Relaxed crystal structures

ZrVSbO7 (P42/mmc), relaxed in r2SCAN+rVV10:
{"group": "P4_2/mmc", "cell": {"a": 5.933, "c": 7.584}, "sites": [["Zr", "2c", 0, 0.5, 0], ["V", "2a", 0, 0, 0], ["Sb", "2d", 0, 0.5, 0.5], ["O", "2e", 0, 0, 0.25], ["O", "4i", 0, 0.5, 0.2573], ["O", "8q", 0.2297, 0.2207, 0]]}

ZrVSbO7 (P2/c), relaxed in r2SCAN+rVV10:
{"group": "P2/c", "cell": {"a": 6.37, "b": 6.181, "c": 7.324, "beta": 108.89}, "sites": [["Sb", "2a", 0, 0, 0], ["Zr", "2e", 0, 0.4597, 0.25], ["V", "2f", 0.5, 0.2204, 0.25], ["O", "2e", 0, 0.1003, 0.25], ["O", "4g", 0.965, 0.3086, 0.9424], ["O", "4g", 0.3252, 0.0544, 0.0755], ["O", "4g", 0.3358, 0.3834, 0.3317]]}

ZrVSbO7 (Cmce), relaxed in r2SCAN+rVV10:
{"group": "Cmce", "cell": {"a": 12.121, "b": 9.05, "c": 10.227}, "sites": [["Zr", "8f", 0, 0.0211, 0.1727], ["Sb", "8f", 0, 0.3348, 0.0352], ["V", "8d", 0.2494, 0, 0], ["O", "8f", 0, 0.1347, 0.9804], ["O", "8f", 0, 0.2611, 0.2115], ["O", "8f", 0, 0.5355, 0.1231], ["O", "16g", 0.1681, 0.0195, 0.1348], ["O", "16g", 0.1634, 0.3511, 0.0209]]}

ZrVSbO7 (Cc), relaxed in r2SCAN+rVV10:
{"group": "Cc", "cell": {"a": 17.646, "b": 4.766, "c": 5.493, "beta": 91.91}, "sites": [["Zr", "4a", 0.25, 0.2492, 0], ["Sb", "4a", 0.4076, 0.2596, 0.6907], ["V", "4a", 0.0977, 0.2314, 0.2353], ["O", "4a", 0.3004, 0.5949, 0.1832], ["O", "4a", 0.2078, 0.912, 0.8084], ["O", "4a", 0.3658, 0.0656, -0.0089], ["O", "4a", 0.1448, 0.4424, 1.0189], ["O", "4a", 0.4369, 0.5795, 0.888], ["O", "4a", 0.0803, 0.9558, 0.064], ["O", "4a", 0.5106, 0.1025, 0.7474]]}

ZrVSbO7 (Cc), relaxed in r2SCAN+rVV10:
{"group": "Cc", "cell": {"a": 12.01, "b": 6.047, "c": 7.418, "beta": 91.14}, "sites": [["Sb", "4a", 0, -0.001, 0], ["Zr", "4a", 0.004, 0.4651, 0.2511], ["V", "4a", 0.2528, 0.2246, 0.1071], ["O", "4a", 0.9895, 0.105, 0.2498], ["O", "4a", 0.981, 0.3129, 0.9612], ["O", "4a", 0.035, 0.694, 0.0519], ["O", "4a", 0.1612, 0.0717, 0.9724], ["O", "4a", 0.1721, 0.377, 0.2438], ["O", "4a", 0.8392, 0.9093, -0.0009], ["O", "4a", 0.8356, 0.5386, 0.215]]}

ZrVSbO7 (P21/m), relaxed in r2SCAN+rVV10:
{"group": "P2_1/m", "cell": {"a": 6.175, "b": 7.242, "c": 6.766, "beta": 109.4}, "sites": [["Sb", "2a", 0, 0, 0], ["Zr", "2e", 0.5373, 0.25, -0.0094], ["V", "2e", 0.3272, 0.25, 0.4045], ["O", "2e", 0.8753, 0.25, 0.9433], ["O", "4f", 0.2906, 0.0346, 0.9517], ["O", "4f", 0.1555, 0.0616, 0.3016], ["O", "2e", 0.5418, 0.25, 0.3001], ["O", "2e", 0.4262, 0.25, 0.6683]]}

ZrVSbO7 (P21/m), relaxed in r2SCAN+rVV10:
{"group": "P2_1/m", "cell": {"a": 6.267, "b": 7.187, "c": 6.764, "beta": 107.14}, "sites": [["Sb", "2a", 0, 0, 0], ["Zr", "2e", 0.4543, 0.25, -0.0192], ["V", "2e", 0.2679, 0.25, 0.4034], ["O", "2e", 0.0805, 0.25, 0.9322], ["O", "4f", 0.3055, 0.954, 0.9956], ["O", "4f", 0.1091, 0.0568, 0.3016], ["O", "2e", 0.48, 0.25, 0.2975], ["O", "2e", 0.3587, 0.25, 0.6651]]}

ZrTaVO7 (P21/m), relaxed in r2SCAN+rVV10:
{"group": "P2_1/m", "cell": {"a": 6.269, "b": 7.25, "c": 6.733, "beta": 106.41}, "sites": [["Ta", "2a", 0, 0, 0], ["Zr", "2e", 0.4533, 0.25, -0.0172], ["V", "2e", 0.2613, 0.25, 0.4048], ["O", "2e", 0.0792, 0.25, 0.9362], ["O", "4f", 0.3059, 0.9473, 1.0016], ["O", "4f", 0.1045, 0.0596, 0.3021], ["O", "2e", 0.4767, 0.25, 0.299], ["O", "2e", 0.3494, 0.25, 0.6669]]}

ZrTaVO7 (P21/m), relaxed in r2SCAN+rVV10:
{"group": "P2_1/m", "cell": {"a": 6.159, "b": 7.299, "c": 6.792, "beta": 109.46}, "sites": [["Ta", "2a", 0, 0, 0], ["Zr", "2e", 0.5382, 0.25, -0.0128], ["V", "2e", 0.3357, 0.25, 0.4034], ["O", "2e", 0.8781, 0.25, 0.9491], ["O", "4f", 0.2884, 0.0435, 0.9488], ["O", "4f", 0.1624, 0.0648, 0.2988], ["O", "2e", 0.5505, 0.25, 0.2987], ["O", "2e", 0.4369, 0.25, 0.6668]]}

ZrVSbO7 (Pnma), relaxed in r2SCAN+rVV10:
{"group": "Pnma", "cell": {"a": 12.745, "b": 7.207, "c": 6.266}, "sites": [["Sb", "4a", 0, 0, 0], ["Zr", "4c", 0.9969, 0.25, 0.4581], ["V", "4c", 0.2058, 0.25, 0.1187], ["O", "4c", 0.9705, 0.25, 0.1004], ["O", "8d", 1.0029, 0.9534, 0.3073], ["O", "8d", 0.1527, 0.0564, -0.003], ["O", "4c", 0.1562, 0.25, 0.3712], ["O", "4c", 0.3366, 0.25, 0.079]]}

ZrVSbO7 (P21), relaxed in r2SCAN+rVV10:
{"group": "P2_1", "cell": {"a": 6.201, "b": 7.275, "c": 6.645, "beta": 107.55}, "sites": [["Sb", "2a", -0.0089, 0, -0.0149], ["Zr", "2a", 0.534, 0.2575, -0.0077], ["V", "2a", 0.8197, -0.0044, 0.4086], ["O", "2a", 0.8858, 0.2516, -0.0107], ["O", "2a", 0.6668, 0.9604, 0.9366], ["O", "2a", 0.6954, 0.5507, -0.0075], ["O", "2a", 0.0376, -0.0159, 0.2945], ["O", "2a", 0.6813, 0.1915, 0.3147], ["O", "2a", 0.6382, 0.8156, 0.32], ["O", "2a", 0.9305, -0.0015, 0.6771]]}

ZrVSbO7 (P21/c), relaxed in r2SCAN+rVV10:
{"group": "P2_1/c", "cell": {"a": 6.676, "b": 9.059, "c": 10.256, "beta": 108.86}, "sites": [["Sb", "4e", -0.0118, 0.3327, 0.0268], ["Zr", "4e", 1.0003, 0.5237, 0.3265], ["V", "4e", 0.4104, 0.5075, 0.2049], ["O", "4e", 0.9603, 0.5308, 0.1114], ["O", "4e", 0.021, 0.1297, 0.9831], ["O", "4e", 0.9719, 0.2537, 0.1977], ["O", "4e", 0.3068, 0.3523, 0.1115], ["O", "4e", 0.3117, 0.6571, 0.0927], ["O", "4e", 0.3163, 0.5078, 0.3407], ["O", "4e", 0.6762, 0.5033, 0.2567]]}

ZrTaVO7 (P2/c), relaxed in r2SCAN+rVV10:
{"group": "P2/c", "cell": {"a": 6.367, "b": 6.171, "c": 7.413, "beta": 108.4}, "sites": [["Ta", "2a", 0, 0, 0], ["Zr", "2e", 0, 0.4586, 0.25], ["V", "2f", 0.5, 0.2201, 0.25], ["O", "2e", 0, 0.0963, 0.25], ["O", "4g", 0.9647, 0.3074, 0.9345], ["O", "4g", 0.3256, 0.0551, 0.0798], ["O", "4g", 0.3347, 0.3826, 0.3322]]}

ZrVSbO7 (P-1), relaxed in r2SCAN+rVV10:
{"group": "P-1", "cell": {"a": 5.533, "b": 8.655, "c": 9.362, "alpha": 105.63, "beta": 90.03, "gamma": 94.92}, "sites": [["Zr", "2i", 0.1317, 0.6422, 0.1677], ["Zr", "2i", 0.365, 0.356, 0.5957], ["V", "2i", 0.1375, 0.6863, 0.6799], ["V", "2i", 0.3667, 0.3156, 0.0884], ["Sb", "1a", 0, 0, 0], ["Sb", "1b", 0, 0, 0.5], ["Sb", "2i", 0.4914, 0.9932, 0.2486], ["O", "2i", 0.0352, 0.1985, 0.1584], ["O", "2i", 0.0461, 0.2096, 0.6504], ["O", "2i", 0.0967, 0.3549, 0.4331], ["O", "2i", 0.1305, 0.3875, 0.9984], ["O", "2i", 0.1337, 0.5081, 0.7435], ["O", "2i", 0.1918, 0.9002, 0.1284], ["O", "2i", 0.2082, 0.9101, 0.6315], ["O", "2i", 0.2976, 0.0962, 0.927], ["O", "2i", 0.3018, 0.0921, 0.4266], ["O", "2i", 0.3672, 0.4915, 0.2413], ["O", "2i", 0.3715, 0.6142, 0.5541], ["O", "2i", 0.3994, 0.6429, 0.0038], ["O", "2i", 0.4516, 0.7866, 0.296], ["O", "2i", 0.4673, 0.8051, 0.8084]]}
